Relaxed structures: P-4m2 InGaSb2(100) [zincblende (110)] on Pbcn AlTaO4(010)

3 cells of InGaSb2(100) on 4 of AlTaO4(010), with [010] along [100]; the film is strained by +0.4% and −0.9% in the plane and +0.4% along its normal. The learned potential PET-MAD placed the film on the substrate, for up to three pairs of terminations. DFT then relaxed up to 6 Å on each side of the interface, with the rest of the substrate held and the rest of the film rigid, and the same atoms of each slab alone.

The interface (32 Al, 15 Ga, 15 In, 128 O, 30 Sb and 32 Ta atoms), relaxed in r2SCAN+rVV10:
252
Lattice="4.4625 0 0 0 18.9951 0 0 0 57.6" pbc="T T F"
O 3.284 2.503 6.811
O 1.181 4.622 6.81
O 3.284 7.251 6.811
O 1.181 9.371 6.81
O 3.284 12 6.811
O 1.181 14.12 6.81
O 3.284 16.749 6.811
O 1.181 18.869 6.81
Al 0 1.188 7.172
Al 0 5.936 7.172
Al 0 10.685 7.172
Al 0 15.434 7.172
Ta 2.231 3.562 7.992
Ta 2.231 8.311 7.992
Ta 2.231 13.06 7.992
Ta 2.231 17.809 7.992
O 3.498 0.291 8.352
O 0.965 2.085 8.351
O 3.498 5.04 8.352
O 0.965 6.834 8.351
O 3.498 9.789 8.352
O 0.965 11.583 8.351
O 3.498 14.537 8.352
O 0.965 16.332 8.351
O 3.224 2.721 9.73
O 1.238 4.404 9.731
O 3.224 7.47 9.73
O 1.238 9.152 9.731
O 3.224 12.219 9.73
O 1.238 13.901 9.731
O 3.224 16.968 9.73
O 1.238 18.65 9.731
Ta 4.462 1.187 10.032
Ta 4.462 5.936 10.032
Ta 4.462 10.685 10.032
Ta 4.462 15.434 10.032
Al 2.231 3.561 11.098
Al 2.231 8.31 11.098
Al 2.231 13.059 11.098
Al 2.231 17.808 11.098
O 3.275 0.355 11.238
O 1.19 2.018 11.237
O 3.275 5.104 11.238
O 1.19 6.766 11.237
O 3.275 9.853 11.238
O 1.19 11.515 11.237
O 3.275 14.602 11.238
O 1.19 16.264 11.237
O 3.27 2.737 12.516
O 1.193 4.386 12.516
O 3.27 7.486 12.516
O 1.193 9.134 12.516
O 3.27 12.235 12.516
O 1.193 13.883 12.516
O 3.27 16.984 12.516
O 1.193 18.632 12.516
Al 2.231 1.187 12.603
Al 2.231 5.936 12.603
Al 2.231 10.685 12.603
Al 2.231 15.434 12.603
Ta 0 3.562 13.767
Ta 0 8.31 13.767
Ta 0 13.059 13.767
Ta 0 17.808 13.767
O 3.242 0.387 13.981
O 1.221 1.987 13.981
O 3.242 5.136 13.981
O 1.221 6.736 13.981
O 3.242 9.885 13.981
O 1.221 11.485 13.981
O 3.242 14.634 13.981
O 1.221 16.233 13.981
O 3.452 2.762 15.395
O 1.01 4.362 15.395
O 3.452 7.51 15.395
O 1.01 9.11 15.395
O 3.452 12.259 15.395
O 1.01 13.859 15.395
O 3.452 17.008 15.395
O 1.01 18.608 15.395
Ta 2.231 1.187 15.608
Ta 2.231 5.936 15.608
Ta 2.231 10.685 15.608
Ta 2.231 15.434 15.608
Al 0 3.562 16.772
Al 0 8.31 16.772
Al 0 13.059 16.772
Al 0 17.808 16.772
O 3.424 0.363 16.86
O 1.039 2.011 16.86
O 3.424 5.112 16.86
O 1.039 6.76 16.86
O 3.424 9.861 16.86
O 1.039 11.509 16.86
O 3.424 14.609 16.86
O 1.039 16.258 16.86
O 3.424 2.737 18.145
O 1.039 4.386 18.145
O 3.424 7.486 18.145
O 1.039 9.134 18.145
O 3.424 12.235 18.145
O 1.039 13.883 18.145
O 3.424 16.984 18.145
O 1.039 18.632 18.145
Al 0 1.187 18.233
Al 0 5.936 18.233
Al 0 10.685 18.233
Al 0 15.434 18.233
Ta 2.231 3.562 19.397
Ta 2.231 8.31 19.397
Ta 2.231 13.059 19.397
Ta 2.231 17.808 19.397
O 3.452 0.387 19.61
O 1.01 1.987 19.61
O 3.452 5.136 19.61
O 1.01 6.736 19.61
O 3.452 9.885 19.61
O 1.01 11.485 19.61
O 3.452 14.634 19.61
O 1.01 16.233 19.61
O 3.242 2.762 21.024
O 1.221 4.362 21.024
O 3.242 7.51 21.024
O 1.221 9.11 21.024
O 3.242 12.259 21.024
O 1.221 13.859 21.024
O 3.242 17.008 21.024
O 1.221 18.608 21.024
Ta 0 1.187 21.238
Ta 0 5.936 21.238
Ta 0 10.685 21.238
Ta 0 15.434 21.238
Al 2.231 3.562 22.402
Al 2.231 8.31 22.402
Al 2.231 13.059 22.402
Al 2.231 17.808 22.402
O 3.27 0.363 22.489
O 1.193 2.011 22.489
O 3.27 5.112 22.489
O 1.193 6.76 22.489
O 3.27 9.861 22.489
O 1.193 11.509 22.489
O 3.27 14.609 22.489
O 1.193 16.258 22.489
O 3.257 7.475 23.744
O 1.192 9.153 23.749
O 3.265 2.734 23.77
O 1.168 4.387 23.763
O 3.29 12.235 23.78
O 1.196 13.879 23.785
O 3.286 16.982 23.787
O 1.189 18.626 23.785
Al 2.223 1.187 23.908
Al 2.22 5.915 23.887
Al 2.24 10.693 23.873
Al 2.237 15.444 23.89
Ta 4.462 8.29 24.938
Ta 4.44 3.564 25.008
Ta 0.022 13.052 25.022
Ta 4.457 17.833 25.037
O 1.206 6.78 25.223
O 3.231 9.86 25.229
O 3.228 0.363 25.264
O 1.23 2.032 25.264
O 3.192 5.118 25.258
O 1.263 11.498 25.262
O 3.239 14.585 25.253
O 1.258 16.239 25.271
O 0.91 4.493 26.641
O 3.463 7.449 26.589
O 0.912 9.204 26.631
O 3.52 2.707 26.687
O 3.537 12.154 26.693
O 0.92 13.925 26.719
O 3.541 16.919 26.699
O 0.942 18.711 26.685
Ta 2.262 10.639 26.902
Ta 2.259 15.416 26.921
Ta 2.218 1.228 27.006
Ta 2.169 5.97 26.968
Al 4.426 8.28 27.81
Al 0.013 3.632 27.931
O 1.265 11.7 28.024
Al 4.438 13.024 27.987
O 1.214 16.426 28.025
Al 0 17.859 27.974
O 3.188 4.938 28.098
O 3.244 0.201 28.174
O 1.2 2.26 28.209
O 1.149 7.033 28.209
O 3.189 9.513 28.296
O 3.23 14.4 28.371
In 2.406 9.782 30.533
In 2.737 15.432 30.483
Sb 0.445 4.413 30.588
Sb 0.135 11.462 30.579
Sb 0.459 17.156 30.604
In 2.654 2.877 31.087
Sb 2.471 7.601 32.458
Ga 0.238 6.086 32.651
Sb 2.536 13.805 32.806
Sb 2.511 0.874 32.92
Ga 0.267 18.432 32.889
Ga 0.3 12.367 33.013
Sb 0.263 4.597 34.932
In 2.512 9.075 34.905
In 2.497 2.849 34.979
In 2.535 15.476 35.021
Sb 0.284 10.77 35.087
Sb 0.303 17.101 35.134
Sb 2.498 1.135 37.238
Ga 0.265 5.994 37.237
Sb 2.498 7.467 37.238
Ga 0.265 12.326 37.237
Sb 2.498 13.798 37.238
Ga 0.265 18.658 37.237
In 2.496 2.829 39.47
Sb 0.266 4.523 39.468
In 2.496 9.16 39.47
Sb 0.266 10.855 39.468
In 2.496 15.492 39.47
Sb 0.266 17.186 39.468
Sb 2.498 1.135 41.7
Ga 0.265 5.994 41.698
Sb 2.498 7.467 41.7
Ga 0.265 12.326 41.698
Sb 2.498 13.798 41.7
Ga 0.265 18.658 41.698
In 2.496 2.829 43.932
Sb 0.266 4.523 43.93
In 2.496 9.16 43.932
Sb 0.266 10.855 43.93
In 2.496 15.492 43.932
Sb 0.266 17.186 43.93
Sb 2.498 1.135 46.162
Ga 0.265 5.994 46.16
Sb 2.498 7.467 46.162
Ga 0.265 12.326 46.16
Sb 2.498 13.798 46.162
Ga 0.265 18.658 46.16
Sb 0.27 4.465 48.331
Sb 0.27 10.797 48.331
Sb 0.27 17.129 48.331
In 2.501 2.749 48.498
In 2.501 9.081 48.498
In 2.501 15.413 48.498
Ga 0.261 0.099 50.078
Ga 0.261 6.431 50.078
Ga 0.261 12.762 50.078
Sb 2.495 1.28 50.94
Sb 2.495 7.612 50.94
Sb 2.495 13.943 50.94

The strained slab of P-4m2 InGaSb2(100) [zincblende (110)] alone (15 Ga, 15 In and 30 Sb atoms), relaxed in r2SCAN+rVV10:
60
Lattice="4.4625 0 0 0 18.9951 0 0 0 34.56" pbc="T T F"
Sb 0.108 4.815 6.978
Sb 0.11 11.15 6.976
Sb 0.111 17.483 6.976
In 2.336 3.344 7.72
In 2.338 9.678 7.72
In 2.34 16.011 7.722
Sb 2.352 1.159 9.431
Ga 0.123 6.012 9.366
Sb 2.354 7.491 9.431
Ga 0.124 12.344 9.367
Sb 2.355 13.822 9.432
Ga 0.12 18.676 9.365
Sb 0.118 4.589 11.648
Sb 0.12 10.92 11.648
Sb 0.117 17.252 11.648
In 2.349 2.884 11.66
In 2.35 9.217 11.66
In 2.348 15.547 11.66
Sb 2.347 1.186 13.883
Ga 0.114 6.045 13.881
Sb 2.347 7.518 13.883
Ga 0.114 12.377 13.881
Sb 2.347 13.85 13.883
Ga 0.114 18.709 13.881
In 2.345 2.88 16.114
Sb 0.115 4.574 16.112
In 2.345 9.211 16.114
Sb 0.115 10.906 16.112
In 2.345 15.543 16.114
Sb 0.115 17.238 16.112
Sb 2.347 1.186 18.345
Ga 0.114 6.045 18.343
Sb 2.347 7.518 18.345
Ga 0.114 12.377 18.343
Sb 2.347 13.85 18.345
Ga 0.114 18.709 18.343
In 2.345 2.88 20.576
Sb 0.115 4.574 20.574
In 2.345 9.211 20.576
Sb 0.115 10.906 20.574
In 2.345 15.543 20.576
Sb 0.115 17.238 20.574
Sb 2.347 1.186 22.807
Ga 0.114 6.045 22.805
Sb 2.347 7.518 22.807
Ga 0.114 12.377 22.805
Sb 2.347 13.85 22.807
Ga 0.114 18.709 22.805
Sb 0.118 4.517 24.976
Sb 0.118 10.848 24.976
Sb 0.118 17.18 24.976
In 2.35 2.801 25.142
In 2.35 9.132 25.142
In 2.35 15.464 25.142
Ga 0.11 0.15 26.722
Ga 0.11 6.482 26.722
Ga 0.11 12.813 26.722
Sb 2.344 1.331 27.584
Sb 2.344 7.663 27.584
Sb 2.344 13.995 27.584

The interface (32 Al, 15 Ga, 15 In, 128 O, 30 Sb and 32 Ta atoms), relaxed in r2SCAN+rVV10:
252
Lattice="4.4625 0 0 0 18.9951 0 0 0 57.6" pbc="T T F"
O 3.284 2.503 6.706
O 1.181 4.622 6.705
O 3.284 7.251 6.706
O 1.181 9.371 6.705
O 3.284 12 6.706
O 1.181 14.12 6.705
O 3.284 16.749 6.706
O 1.181 18.869 6.705
Al 0 1.188 7.067
Al 0 5.936 7.067
Al 0 10.685 7.067
Al 0 15.434 7.067
Ta 2.231 3.562 7.887
Ta 2.231 8.311 7.887
Ta 2.231 13.06 7.887
Ta 2.231 17.809 7.887
O 3.498 0.291 8.247
O 0.965 2.085 8.246
O 3.498 5.04 8.247
O 0.965 6.834 8.246
O 3.498 9.789 8.247
O 0.965 11.583 8.246
O 3.498 14.537 8.247
O 0.965 16.332 8.246
O 3.224 2.721 9.625
O 1.238 4.404 9.626
O 3.224 7.47 9.625
O 1.238 9.152 9.626
O 3.224 12.219 9.625
O 1.238 13.901 9.626
O 3.224 16.968 9.625
O 1.238 18.65 9.626
Ta 4.462 1.187 9.927
Ta 4.462 5.936 9.927
Ta 4.462 10.685 9.927
Ta 4.462 15.434 9.927
Al 2.231 3.561 10.993
Al 2.231 8.31 10.993
Al 2.231 13.059 10.993
Al 2.231 17.808 10.993
O 3.275 0.355 11.133
O 1.19 2.018 11.132
O 3.275 5.104 11.133
O 1.19 6.766 11.132
O 3.275 9.853 11.133
O 1.19 11.515 11.132
O 3.275 14.602 11.133
O 1.19 16.264 11.132
O 3.27 2.737 12.411
O 1.193 4.386 12.411
O 3.27 7.486 12.411
O 1.193 9.134 12.411
O 3.27 12.235 12.411
O 1.193 13.883 12.411
O 3.27 16.984 12.411
O 1.193 18.632 12.411
Al 2.231 1.187 12.498
Al 2.231 5.936 12.498
Al 2.231 10.685 12.498
Al 2.231 15.434 12.498
Ta 0 3.562 13.662
Ta 0 8.31 13.662
Ta 0 13.059 13.662
Ta 0 17.808 13.662
O 3.242 0.387 13.876
O 1.221 1.987 13.876
O 3.242 5.136 13.876
O 1.221 6.736 13.876
O 3.242 9.885 13.876
O 1.221 11.485 13.876
O 3.242 14.634 13.876
O 1.221 16.233 13.876
O 3.452 2.762 15.29
O 1.01 4.362 15.29
O 3.452 7.51 15.29
O 1.01 9.11 15.29
O 3.452 12.259 15.29
O 1.01 13.859 15.29
O 3.452 17.008 15.29
O 1.01 18.608 15.29
Ta 2.231 1.187 15.503
Ta 2.231 5.936 15.503
Ta 2.231 10.685 15.503
Ta 2.231 15.434 15.503
Al 0 3.562 16.667
Al 0 8.31 16.667
Al 0 13.059 16.667
Al 0 17.808 16.667
O 3.424 0.363 16.755
O 1.039 2.011 16.755
O 3.424 5.112 16.755
O 1.039 6.76 16.755
O 3.424 9.861 16.755
O 1.039 11.509 16.755
O 3.424 14.609 16.755
O 1.039 16.258 16.755
O 3.424 2.737 18.04
O 1.039 4.386 18.04
O 3.424 7.486 18.04
O 1.039 9.134 18.04
O 3.424 12.235 18.04
O 1.039 13.883 18.04
O 3.424 16.984 18.04
O 1.039 18.632 18.04
Al 0 1.187 18.128
Al 0 5.936 18.128
Al 0 10.685 18.128
Al 0 15.434 18.128
Ta 2.231 3.562 19.292
Ta 2.231 8.31 19.292
Ta 2.231 13.059 19.292
Ta 2.231 17.808 19.292
O 3.452 0.387 19.506
O 1.01 1.987 19.506
O 3.452 5.136 19.506
O 1.01 6.736 19.506
O 3.452 9.885 19.506
O 1.01 11.485 19.506
O 3.452 14.634 19.506
O 1.01 16.233 19.506
O 3.242 2.762 20.919
O 1.221 4.362 20.919
O 3.242 7.51 20.919
O 1.221 9.11 20.919
O 3.242 12.259 20.919
O 1.221 13.859 20.919
O 3.242 17.008 20.919
O 1.221 18.608 20.919
Ta 0 1.187 21.133
Ta 0 5.936 21.133
Ta 0 10.685 21.133
Ta 0 15.434 21.133
Al 2.231 3.562 22.297
Al 2.231 8.31 22.297
Al 2.231 13.059 22.297
Al 2.231 17.808 22.297
O 3.27 0.363 22.384
O 1.193 2.011 22.384
O 3.27 5.112 22.384
O 1.193 6.76 22.384
O 3.27 9.861 22.384
O 1.193 11.509 22.384
O 3.27 14.609 22.384
O 1.193 16.258 22.384
O 3.263 2.725 23.649
O 1.194 4.397 23.655
O 3.296 7.483 23.672
O 1.201 9.127 23.673
O 3.28 12.234 23.668
O 1.187 13.887 23.667
O 3.265 16.988 23.664
O 1.174 18.639 23.664
Al 2.225 1.167 23.79
Al 2.247 5.945 23.757
Al 2.231 10.698 23.791
Al 2.226 15.433 23.801
Ta 0.007 3.531 24.849
Ta 0.006 8.341 24.914
Ta 4.462 13.072 24.909
Ta 4.445 17.804 24.9
O 1.212 2.027 25.139
O 3.25 5.102 25.113
O 3.242 9.843 25.142
O 3.201 0.383 25.169
O 1.292 6.737 25.161
O 1.245 11.509 25.154
O 3.225 14.617 25.157
O 1.227 16.286 25.153
O 3.453 2.734 26.529
O 0.923 18.738 26.543
O 0.922 4.454 26.562
O 3.582 7.382 26.574
O 0.956 9.183 26.564
O 3.525 12.184 26.57
O 0.949 13.962 26.557
O 3.511 16.961 26.574
Ta 2.269 5.91 26.746
Ta 2.188 1.211 26.878
Ta 2.256 10.686 26.874
Ta 2.222 15.464 26.894
Al 4.433 3.547 27.752
Al 0.012 8.321 27.85
Al 0.008 13.1 27.816
Al 0.019 17.862 27.813
O 1.281 6.958 27.862
O 3.205 0.172 28.026
O 1.196 11.695 28.008
O 1.15 2.27 28.103
O 3.27 9.647 28.094
O 3.243 14.423 28.056
O 1.179 16.494 28.08
O 3.223 4.806 28.336
Ga 2.789 5.476 30.223
Sb 0.477 6.988 30.396
Sb 0.628 18.877 30.463
Sb 0.395 12.822 30.566
Ga 2.63 11.542 31.193
Ga 2.854 17.782 31.324
In 0.478 1.876 32.54
Sb 2.711 3.627 32.452
In 0.438 14.37 32.903
In 0.447 8.028 32.953
Sb 2.677 9.712 33.048
Sb 2.684 15.991 33.166
Sb 0.473 0.231 34.951
Ga 2.718 4.826 34.952
Sb 0.484 6.308 35.123
Sb 0.497 12.705 35.133
Ga 2.728 11.277 35.168
Ga 2.704 17.729 35.186
In 0.478 1.762 37.323
Sb 2.71 3.456 37.321
In 0.478 8.093 37.323
Sb 2.71 9.788 37.321
In 0.478 14.425 37.323
Sb 2.71 16.12 37.321
Sb 0.48 0.068 39.554
Ga 2.709 4.927 39.552
Sb 0.48 6.4 39.554
Ga 2.709 11.259 39.552
Sb 0.48 12.731 39.554
Ga 2.709 17.591 39.552
In 0.478 1.762 41.785
Sb 2.71 3.456 41.783
In 0.478 8.093 41.785
Sb 2.71 9.788 41.783
In 0.478 14.425 41.785
Sb 2.71 16.12 41.783
Sb 0.48 0.068 44.015
Ga 2.709 4.927 44.014
Sb 0.48 6.4 44.015
Ga 2.709 11.259 44.014
Sb 0.48 12.731 44.015
Ga 2.709 17.591 44.014
In 0.478 1.762 46.247
Sb 2.71 3.456 46.245
In 0.478 8.093 46.247
Sb 2.71 9.788 46.245
In 0.478 14.425 46.247
Sb 2.71 16.12 46.245
Sb 0.484 0.025 48.47
Ga 2.715 4.875 48.529
Sb 0.484 6.356 48.47
Ga 2.715 11.207 48.529
Sb 0.484 12.688 48.47
Ga 2.715 17.538 48.529
In 0.469 2.212 50.181
In 0.469 8.543 50.181
In 0.469 14.875 50.181
Sb 2.702 3.683 50.922
Sb 2.702 10.015 50.922
Sb 2.702 16.346 50.922

The strained slab of P-4m2 InGaSb2(100) [zincblende (110)] alone (15 Ga, 15 In and 30 Sb atoms), relaxed in r2SCAN+rVV10:
60
Lattice="4.4625 0 0 0 18.9951 0 0 0 34.56" pbc="T T F"
Sb 0.526 0.302 6.954
Sb 0.526 6.634 6.954
Sb 0.526 12.965 6.954
Ga 2.756 5.461 7.836
Ga 2.756 11.793 7.836
Ga 2.756 18.124 7.836
In 0.528 1.791 9.381
In 0.528 8.123 9.382
In 0.528 14.455 9.381
Sb 2.759 3.499 9.6
Sb 2.759 9.831 9.6
Sb 2.759 16.162 9.6
Sb 0.526 0.172 11.715
Sb 0.526 6.504 11.715
Sb 0.526 12.835 11.715
Ga 2.757 5.018 11.798
Ga 2.757 11.349 11.798
Ga 2.757 17.681 11.798
In 0.523 1.828 13.995
Sb 2.755 3.522 13.993
In 0.523 8.159 13.995
Sb 2.755 9.854 13.993
In 0.523 14.491 13.995
Sb 2.755 16.186 13.993
Sb 0.524 0.134 16.226
Ga 2.754 4.994 16.224
Sb 0.524 6.466 16.226
Ga 2.754 11.325 16.224
Sb 0.524 12.798 16.226
Ga 2.754 17.657 16.224
In 0.523 1.828 18.457
Sb 2.755 3.522 18.455
In 0.523 8.159 18.457
Sb 2.755 9.854 18.455
In 0.523 14.491 18.457
Sb 2.755 16.186 18.455
Sb 0.524 0.134 20.688
Ga 2.754 4.994 20.686
Sb 0.524 6.466 20.688
Ga 2.754 11.325 20.686
Sb 0.524 12.798 20.688
Ga 2.754 17.657 20.686
In 0.523 1.828 22.919
Sb 2.755 3.522 22.917
In 0.523 8.159 22.919
Sb 2.755 9.854 22.917
In 0.523 14.491 22.919
Sb 2.755 16.186 22.917
Sb 0.529 0.091 25.142
Sb 0.529 6.423 25.142
Sb 0.529 12.754 25.142
Ga 2.76 4.941 25.201
Ga 2.76 11.273 25.201
Ga 2.76 17.604 25.201
In 0.513 2.278 26.853
In 0.513 8.609 26.853
In 0.513 14.941 26.853
Sb 2.747 3.749 27.594
Sb 2.747 10.081 27.594
Sb 2.747 16.412 27.594
